Relaxed structures from a DFT study of the aqueous cleavage of the Ge-O bond of Ge(OH)3-OGe(OH)3 (a cluster model of GeO2) by OH⁻; 3 further explicit waters

They can include metastable forms and fragments. Learned potentials proposed many of the starting structures.

The reactants' complex (2 Ge, 13 H and 11 O atoms, charge -1, singlet), relaxed in B3LYP-D4 in a continuum of water:
26
pbc="F F F"
O 2.989 -0.55 -2.198
Ge 1.357 -0.357 -1.478
O 0.36 -0.293 -2.96
O 0.911 -1.549 -0.318
O 1.363 1.319 -0.803
Ge 0.394 2.088 0.46
O 1.08 1.764 2.063
O -1.322 1.646 0.367
O 0.397 3.84 0.178
O 0.935 -0.924 2.2
O -1.65 -2.09 -0.341
O -1.811 -0.507 1.913
O -2.149 0.158 -1.893
H 3.641 -0.831 -1.537
H -0.578 -0.106 -2.704
H 0.997 -1.194 1.219
H 1.114 0.781 2.218
H -1.536 0.881 0.978
H 1.286 4.186 -0.007
H 1.518 -1.516 2.696
H -1.813 -3.034 -0.478
H -0.645 -1.959 -0.367
H -1.918 -1.156 1.179
H -0.896 -0.686 2.226
H -2.133 -0.706 -1.421
H -1.892 0.795 -1.19

The products' complex (2 Ge, 13 H and 11 O atoms, charge -1, singlet), relaxed in B3LYP-D4 in a continuum of water:
26
pbc="F F F"
O -3.275 2.255 -0.205
Ge -1.881 1.177 -0.42
O -2.215 -0.098 0.765
O -1.884 0.588 -2.096
O -0.378 2.048 -0.05
Ge 1.517 -0.721 1.004
O -0.005 -1.697 0.995
O 1.568 -0.012 2.641
O 2.905 -1.858 0.909
O 0.559 -0.523 -2.485
O 1.6 0.41 -0.298
O 0.021 2.268 2.66
O -0.19 -2.924 -1.447
H -3.302 2.97 -0.86
H -1.431 -0.696 0.888
H 1.118 -0.338 -3.253
H -0.082 -2.209 0.147
H 1.026 0.816 2.692
H 2.851 -2.556 1.582
H -1.003 0.192 -2.334
H 1.039 -0.151 -1.667
H 0.437 1.431 -0.175
H 0.541 3.065 2.842
H -0.159 2.293 1.688
H 0.495 -3.598 -1.571
H 0.13 -2.133 -1.949

An intermediate (2 Ge, 13 H and 11 O atoms, charge -1, singlet), relaxed in B3LYP-D4 in a continuum of water:
26
pbc="F F F"
O -1.869 -1.603 -2
Ge -1.056 -0.122 -1.464
O -2.3 0.897 -0.7
O -0.43 0.614 -2.961
O 0.25 -0.456 -0.335
Ge 1.938 0.372 -0.008
O 2.676 -1.282 0.148
O 3.609 1.181 0.267
O 1.795 1.274 -1.587
O -0.668 -1.983 1.686
O 1.202 1.13 1.488
O -1.116 2.49 1.156
O -2.823 -2.847 0.24
H -2.28 -2.077 -1.23
H -1.893 1.514 -0.035
H 0.455 0.983 -2.723
H 1.981 -1.947 0.027
H 4.099 0.731 0.971
H 2.59 1.806 -1.747
H -0.287 -1.392 0.982
H 1.871 1.681 1.925
H -0.248 2.025 1.283
H -0.881 -1.39 2.421
H -0.887 3.355 0.786
H -2.101 -2.543 0.848
H -3.626 -2.412 0.565
